Relaxed structures from a DFT study of Mo(PF3)4 adsorbed on Si-terminated tetragonal MoSi2(112)

They can include metastable forms and reference structures, such as a clean host or a free molecule. Learned potentials proposed many of the starting structures, and made any amorphous part.

A slab (F12Mo33P4Si80), relaxed in rev-vdW-DF2 with the first 64 atoms held:
129
Lattice="12.8556 0 0 -0.0108 12.8556 0 0 0 25" pbc="T T F"
Si 0.033 0.033 6
Si 6.461 0.033 6
Si 3.244 3.247 6
Si 9.672 3.247 6
Si 0.028 6.461 6
Si 6.456 6.461 6
Si 3.239 9.675 6
Si 9.667 9.675 6
Si 4.03 0.817 6.673
Si 10.458 0.817 6.673
Si 0.814 4.031 6.673
Si 7.242 4.031 6.673
Si 4.025 7.245 6.673
Si 10.453 7.245 6.673
Si 0.808 10.459 6.673
Si 7.236 10.459 6.673
Mo 1.63 1.631 7.321
Mo 8.058 1.631 7.321
Mo 4.841 4.845 7.321
Mo 11.269 4.845 7.321
Mo 1.624 8.059 7.321
Mo 8.052 8.059 7.321
Mo 4.836 11.273 7.321
Mo 11.263 11.273 7.321
Si 5.657 2.445 7.968
Si 12.085 2.445 7.968
Si 2.44 5.659 7.968
Si 8.868 5.659 7.968
Si 5.652 8.873 7.968
Si 12.079 8.873 7.968
Si 2.435 12.087 7.968
Si 8.863 12.087 7.968
Si 0.015 0.015 8.641
Si 6.443 0.015 8.641
Si 3.226 3.229 8.641
Si 9.654 3.229 8.641
Si 0.01 6.443 8.641
Si 6.438 6.443 8.641
Si 3.221 9.657 8.641
Si 9.649 9.657 8.641
Mo 4.042 0.829 9.289
Mo 10.47 0.829 9.289
Mo 0.826 4.043 9.289
Mo 7.253 4.043 9.289
Mo 4.037 7.257 9.289
Mo 10.465 7.257 9.289
Mo 0.82 10.471 9.289
Mo 7.248 10.471 9.289
Si 1.642 1.643 9.937
Si 8.069 1.643 9.937
Si 4.853 4.857 9.937
Si 11.281 4.857 9.937
Si 1.636 8.071 9.937
Si 8.064 8.071 9.937
Si 4.847 11.285 9.937
Si 11.275 11.285 9.937
Si 5.639 2.427 10.609
Si 12.066 2.427 10.609
Si 2.422 5.641 10.609
Si 8.85 5.641 10.609
Si 5.633 8.855 10.609
Si 12.061 8.855 10.609
Si 2.417 12.069 10.609
Si 8.845 12.069 10.609
Mo 0.014 0.019 11.248
Mo 6.451 0.019 11.238
Mo 3.246 3.243 11.265
Mo 9.661 3.244 11.257
Mo 0.01 6.455 11.264
Mo 6.445 6.452 11.256
Mo 3.227 9.666 11.261
Mo 9.655 9.66 11.261
Si 10.453 0.813 11.834
Si 0.842 3.989 11.82
Si 4.03 7.237 11.838
Si 0.808 10.463 11.845
Si 7.237 10.454 11.84
Si 4.002 0.836 11.88
Si 7.25 4.013 11.887
Si 10.447 7.23 11.855
Si 4.809 4.863 12.668
Si 11.241 4.858 12.716
Si 1.609 8.082 12.709
Si 8.046 8.073 12.708
Si 4.815 11.274 12.68
Si 11.255 11.292 12.717
Si 8.045 1.661 12.774
Si 1.704 1.692 12.911
Mo 5.616 2.376 13.145
Mo 12.044 2.404 13.156
Mo 2.394 5.624 13.159
Mo 8.805 5.614 13.202
Mo 5.604 8.837 13.177
Mo 12.033 8.838 13.181
Mo 8.819 12.042 13.165
Mo 2.406 12.063 13.182
Si 6.416 0.015 13.789
Si 0.007 0.082 13.841
Si 6.41 6.526 13.836
Si 9.624 3.29 13.868
Si 12.841 6.523 13.864
Si 3.196 9.742 13.873
Si 9.63 9.706 13.86
Si 3.288 3.313 14.039
Si 0.545 4.171 14.231
Si 10.253 0.924 14.29
Si 10.206 7.334 14.327
Si 3.738 7.391 14.292
Si 7.087 10.495 14.315
Si 0.605 10.574 14.308
Si 4.063 0.785 14.456
Si 6.62 4.237 14.455
Mo 4.971 2.782 16.151
F 7.373 0.236 16.649
F 8.456 2.349 16.703
F 1.568 3.161 16.727
F 2.646 5.295 16.716
P 7.007 1.753 16.935
P 3.024 3.773 16.939
F 5.412 6.017 17.177
F 4.696 12.437 17.346
F 2.556 0.613 17.354
P 4.08 1.04 17.421
P 5.887 4.521 17.424
F 7.445 4.82 17.5
F 7.093 1.667 18.51
F 2.913 3.833 18.523
F 4.155 1.166 18.999
F 5.647 4.519 18.989

A slab (F12Mo33P4Si80), relaxed in rev-vdW-DF2 with the first 64 atoms held:
129
Lattice="12.8556 0 0 -0.0108 12.8556 0 0 0 25" pbc="T T F"
Si 0.033 0.033 6
Si 6.461 0.033 6
Si 3.244 3.247 6
Si 9.672 3.247 6
Si 0.028 6.461 6
Si 6.456 6.461 6
Si 3.239 9.675 6
Si 9.667 9.675 6
Si 4.03 0.817 6.673
Si 10.458 0.817 6.673
Si 0.814 4.031 6.673
Si 7.242 4.031 6.673
Si 4.025 7.245 6.673
Si 10.453 7.245 6.673
Si 0.808 10.459 6.673
Si 7.236 10.459 6.673
Mo 1.63 1.631 7.321
Mo 8.058 1.631 7.321
Mo 4.841 4.845 7.321
Mo 11.269 4.845 7.321
Mo 1.624 8.059 7.321
Mo 8.052 8.059 7.321
Mo 4.836 11.273 7.321
Mo 11.263 11.273 7.321
Si 5.657 2.445 7.968
Si 12.085 2.445 7.968
Si 2.44 5.659 7.968
Si 8.868 5.659 7.968
Si 5.652 8.873 7.968
Si 12.079 8.873 7.968
Si 2.435 12.087 7.968
Si 8.863 12.087 7.968
Si 0.015 0.015 8.641
Si 6.443 0.015 8.641
Si 3.226 3.229 8.641
Si 9.654 3.229 8.641
Si 0.01 6.443 8.641
Si 6.438 6.443 8.641
Si 3.221 9.657 8.641
Si 9.649 9.657 8.641
Mo 4.042 0.829 9.289
Mo 10.47 0.829 9.289
Mo 0.826 4.043 9.289
Mo 7.253 4.043 9.289
Mo 4.037 7.257 9.289
Mo 10.465 7.257 9.289
Mo 0.82 10.471 9.289
Mo 7.248 10.471 9.289
Si 1.642 1.643 9.937
Si 8.069 1.643 9.937
Si 4.853 4.857 9.937
Si 11.281 4.857 9.937
Si 1.636 8.071 9.937
Si 8.064 8.071 9.937
Si 4.847 11.285 9.937
Si 11.275 11.285 9.937
Si 5.639 2.427 10.609
Si 12.066 2.427 10.609
Si 2.422 5.641 10.609
Si 8.85 5.641 10.609
Si 5.633 8.855 10.609
Si 12.061 8.855 10.609
Si 2.417 12.069 10.609
Si 8.845 12.069 10.609
Mo 0.018 0.014 11.247
Mo 0.013 6.452 11.238
Mo 6.455 0.016 11.264
Mo 3.24 3.249 11.265
Mo 9.663 3.235 11.261
Mo 6.447 6.451 11.256
Mo 3.236 9.664 11.257
Mo 9.652 9.663 11.261
Si 3.988 0.845 11.82
Si 10.463 0.816 11.845
Si 7.234 4.036 11.838
Si 10.448 7.245 11.84
Si 0.804 10.454 11.834
Si 0.833 4.003 11.88
Si 4.007 7.253 11.887
Si 7.221 10.453 11.855
Si 8.08 1.616 12.709
Si 4.859 4.814 12.668
Si 11.27 4.824 12.68
Si 8.066 8.052 12.708
Si 4.848 11.245 12.716
Si 11.282 11.265 12.717
Si 1.654 8.046 12.774
Si 1.69 1.706 12.911
Mo 2.371 5.618 13.145
Mo 5.622 2.398 13.158
Mo 12.061 2.416 13.182
Mo 8.832 5.611 13.177
Mo 5.607 8.81 13.202
Mo 12.035 8.829 13.165
Mo 2.393 12.046 13.156
Mo 8.828 12.04 13.181
Si 0.082 0.007 13.841
Si 0.009 6.416 13.789
Si 6.521 6.416 13.836
Si 9.739 3.205 13.873
Si 3.282 9.627 13.868
Si 9.698 9.638 13.86
Si 6.512 12.847 13.864
Si 3.31 3.291 14.039
Si 4.17 0.548 14.231
Si 10.574 0.613 14.308
Si 7.388 3.744 14.292
Si 10.489 7.096 14.315
Si 7.325 10.212 14.327
Si 0.916 10.253 14.29
Si 0.782 4.063 14.456
Si 4.231 6.623 14.455
Mo 2.778 4.973 16.151
F 3.166 1.571 16.727
F 5.297 2.654 16.716
F 0.225 7.367 16.651
F 2.335 8.457 16.702
P 3.774 3.029 16.939
P 1.743 7.006 16.935
F 6.012 5.422 17.178
F 12.434 4.7 17.348
F 0.615 2.552 17.353
P 1.038 4.077 17.421
P 4.514 5.893 17.424
F 4.809 7.452 17.5
F 3.834 2.917 18.522
F 1.659 7.092 18.51
F 1.165 4.15 18.999
F 4.512 5.654 18.989

A slab (F12Mo33P4Si80), relaxed in rev-vdW-DF2 with the first 64 atoms held:
129
Lattice="12.8556 0 0 -0.0108 12.8556 0 0 0 25" pbc="T T F"
Si 0.033 0.033 6
Si 6.461 0.033 6
Si 3.244 3.247 6
Si 9.672 3.247 6
Si 0.028 6.461 6
Si 6.456 6.461 6
Si 3.239 9.675 6
Si 9.667 9.675 6
Si 4.03 0.817 6.673
Si 10.458 0.817 6.673
Si 0.814 4.031 6.673
Si 7.242 4.031 6.673
Si 4.025 7.245 6.673
Si 10.453 7.245 6.673
Si 0.808 10.459 6.673
Si 7.236 10.459 6.673
Mo 1.63 1.631 7.321
Mo 8.058 1.631 7.321
Mo 4.841 4.845 7.321
Mo 11.269 4.845 7.321
Mo 1.624 8.059 7.321
Mo 8.052 8.059 7.321
Mo 4.836 11.273 7.321
Mo 11.263 11.273 7.321
Si 5.657 2.445 7.968
Si 12.085 2.445 7.968
Si 2.44 5.659 7.968
Si 8.868 5.659 7.968
Si 5.652 8.873 7.968
Si 12.079 8.873 7.968
Si 2.435 12.087 7.968
Si 8.863 12.087 7.968
Si 0.015 0.015 8.641
Si 6.443 0.015 8.641
Si 3.226 3.229 8.641
Si 9.654 3.229 8.641
Si 0.01 6.443 8.641
Si 6.438 6.443 8.641
Si 3.221 9.657 8.641
Si 9.649 9.657 8.641
Mo 4.042 0.829 9.289
Mo 10.47 0.829 9.289
Mo 0.826 4.043 9.289
Mo 7.253 4.043 9.289
Mo 4.037 7.257 9.289
Mo 10.465 7.257 9.289
Mo 0.82 10.471 9.289
Mo 7.248 10.471 9.289
Si 1.642 1.643 9.937
Si 8.069 1.643 9.937
Si 4.853 4.857 9.937
Si 11.281 4.857 9.937
Si 1.636 8.071 9.937
Si 8.064 8.071 9.937
Si 4.847 11.285 9.937
Si 11.275 11.285 9.937
Si 5.639 2.427 10.609
Si 12.066 2.427 10.609
Si 2.422 5.641 10.609
Si 8.85 5.641 10.609
Si 5.633 8.855 10.609
Si 12.061 8.855 10.609
Si 2.417 12.069 10.609
Si 8.845 12.069 10.609
Mo 0.031 0.022 11.246
Mo 6.458 0.016 11.262
Mo 9.662 3.239 11.251
Mo 6.444 6.447 11.269
Mo 0.019 6.454 11.252
Mo 3.234 9.67 11.255
Mo 9.657 9.664 11.262
Mo 3.219 3.237 11.354
Si 4.014 0.827 11.826
Si 10.454 0.809 11.841
Si 7.241 4.035 11.845
Si 10.455 7.245 11.845
Si 3.988 7.266 11.809
Si 0.803 10.458 11.844
Si 7.239 10.459 11.846
Si 0.82 4.027 11.901
Si 1.608 1.619 12.716
Si 8.089 1.619 12.702
Si 4.869 4.819 12.711
Si 11.268 4.841 12.688
Si 8.066 8.06 12.709
Si 4.857 11.255 12.706
Si 11.286 11.271 12.724
Si 1.645 8.059 12.767
Mo 12.028 2.404 13.141
Mo 5.639 2.388 13.16
Mo 2.387 5.638 13.211
Mo 8.841 5.612 13.184
Mo 5.62 8.844 13.168
Mo 12.038 8.837 13.169
Mo 2.401 12.047 13.161
Mo 8.836 12.041 13.177
Si 0.069 0.01 13.84
Si 0.003 6.459 13.824
Si 9.729 3.205 13.861
Si 6.539 6.422 13.875
Si 3.27 9.64 13.863
Si 9.674 9.649 13.859
Si 6.52 12.851 13.867
Si 3.382 3.283 14.034
Si 4.194 0.541 14.241
Si 4.222 6.957 14.21
Si 10.559 0.64 14.317
Si 7.393 3.735 14.311
Si 10.415 7.186 14.331
Si 0.892 10.278 14.326
Si 7.283 10.292 14.328
Si 0.555 4.093 14.407
Mo 2.307 4.187 16.185
F 1.258 7.514 16.505
F 1.157 0.967 16.652
F 5.517 5.302 16.854
F 3.608 7.385 16.891
F 3.51 1.022 16.974
P 2.325 6.426 16.959
P 2.272 2.021 17.061
F 5.389 2.962 17.185
P 4.413 4.212 17.229
F 12.143 5.42 17.194
F 12.145 3.046 17.289
P 0.33 4.237 17.41
F 2.107 6.618 18.516
F 2.074 1.88 18.626
F 4.481 4.442 18.797
F 0.336 4.303 18.991

A slab (F12Mo33P4Si80), relaxed in rev-vdW-DF2 with the first 64 atoms held:
129
Lattice="12.8556 0 0 -0.0108 12.8556 0 0 0 25" pbc="T T F"
Si 0.033 0.033 6
Si 6.461 0.033 6
Si 3.244 3.247 6
Si 9.672 3.247 6
Si 0.028 6.461 6
Si 6.456 6.461 6
Si 3.239 9.675 6
Si 9.667 9.675 6
Si 4.03 0.817 6.673
Si 10.458 0.817 6.673
Si 0.814 4.031 6.673
Si 7.242 4.031 6.673
Si 4.025 7.245 6.673
Si 10.453 7.245 6.673
Si 0.808 10.459 6.673
Si 7.236 10.459 6.673
Mo 1.63 1.631 7.321
Mo 8.058 1.631 7.321
Mo 4.841 4.845 7.321
Mo 11.269 4.845 7.321
Mo 1.624 8.059 7.321
Mo 8.052 8.059 7.321
Mo 4.836 11.273 7.321
Mo 11.263 11.273 7.321
Si 5.657 2.445 7.968
Si 12.085 2.445 7.968
Si 2.44 5.659 7.968
Si 8.868 5.659 7.968
Si 5.652 8.873 7.968
Si 12.079 8.873 7.968
Si 2.435 12.087 7.968
Si 8.863 12.087 7.968
Si 0.015 0.015 8.641
Si 6.443 0.015 8.641
Si 3.226 3.229 8.641
Si 9.654 3.229 8.641
Si 0.01 6.443 8.641
Si 6.438 6.443 8.641
Si 3.221 9.657 8.641
Si 9.649 9.657 8.641
Mo 4.042 0.829 9.289
Mo 10.47 0.829 9.289
Mo 0.826 4.043 9.289
Mo 7.253 4.043 9.289
Mo 4.037 7.257 9.289
Mo 10.465 7.257 9.289
Mo 0.82 10.471 9.289
Mo 7.248 10.471 9.289
Si 1.642 1.643 9.937
Si 8.069 1.643 9.937
Si 4.853 4.857 9.937
Si 11.281 4.857 9.937
Si 1.636 8.071 9.937
Si 8.064 8.071 9.937
Si 4.847 11.285 9.937
Si 11.275 11.285 9.937
Si 5.639 2.427 10.609
Si 12.066 2.427 10.609
Si 2.422 5.641 10.609
Si 8.85 5.641 10.609
Si 5.633 8.855 10.609
Si 12.061 8.855 10.609
Si 2.417 12.069 10.609
Si 8.845 12.069 10.609
Mo 3.233 3.244 11.247
Mo 0.022 0.023 11.262
Mo 6.453 0.023 11.251
Mo 9.665 3.238 11.252
Mo 0.023 6.456 11.255
Mo 3.221 9.672 11.262
Mo 9.653 9.663 11.269
Mo 6.445 6.436 11.354
Si 4.022 0.814 11.841
Si 10.458 0.819 11.845
Si 0.813 4.026 11.844
Si 4.035 7.228 11.826
Si 10.474 7.208 11.809
Si 0.809 10.461 11.846
Si 7.24 10.458 11.845
Si 7.237 4.037 11.901
Si 8.053 1.63 12.688
Si 1.628 1.654 12.724
Si 4.829 4.823 12.716
Si 1.606 8.08 12.706
Si 8.026 8.087 12.711
Si 4.824 11.304 12.702
Si 11.264 11.286 12.709
Si 11.268 4.866 12.767
Mo 5.616 2.388 13.141
Mo 12.049 2.403 13.169
Mo 2.401 5.625 13.161
Mo 8.847 5.605 13.211
Mo 12.05 8.841 13.168
Mo 5.595 8.855 13.16
Mo 2.39 12.06 13.177
Mo 8.816 12.059 13.184
Si 9.67 3.222 13.824
Si 3.221 3.283 13.841
Si 0.007 0.041 13.859
Si 6.419 0.09 13.861
Si 12.849 6.492 13.863
Si 3.201 9.744 13.867
Si 9.628 9.758 13.875
Si 6.491 6.599 14.034
Si 3.748 7.409 14.241
Si 10.165 7.441 14.21
Si 10.399 0.779 14.331
Si 3.853 0.918 14.317
Si 0.633 4.114 14.326
Si 0.642 10.505 14.328
Si 6.94 10.609 14.311
Si 7.304 3.773 14.407
Mo 7.398 5.526 16.184
F 10.722 4.466 16.504
F 4.176 4.385 16.652
F 10.6 6.817 16.889
F 8.523 8.732 16.855
P 9.638 5.537 16.958
F 4.237 6.738 16.972
P 5.232 5.497 17.061
F 8.623 2.502 17.194
P 7.429 7.631 17.23
F 6.183 8.611 17.187
F 6.249 2.511 17.289
P 7.442 3.548 17.41
F 9.83 5.318 18.515
F 5.09 5.301 18.626
F 7.66 7.697 18.798
F 7.507 3.554 18.991
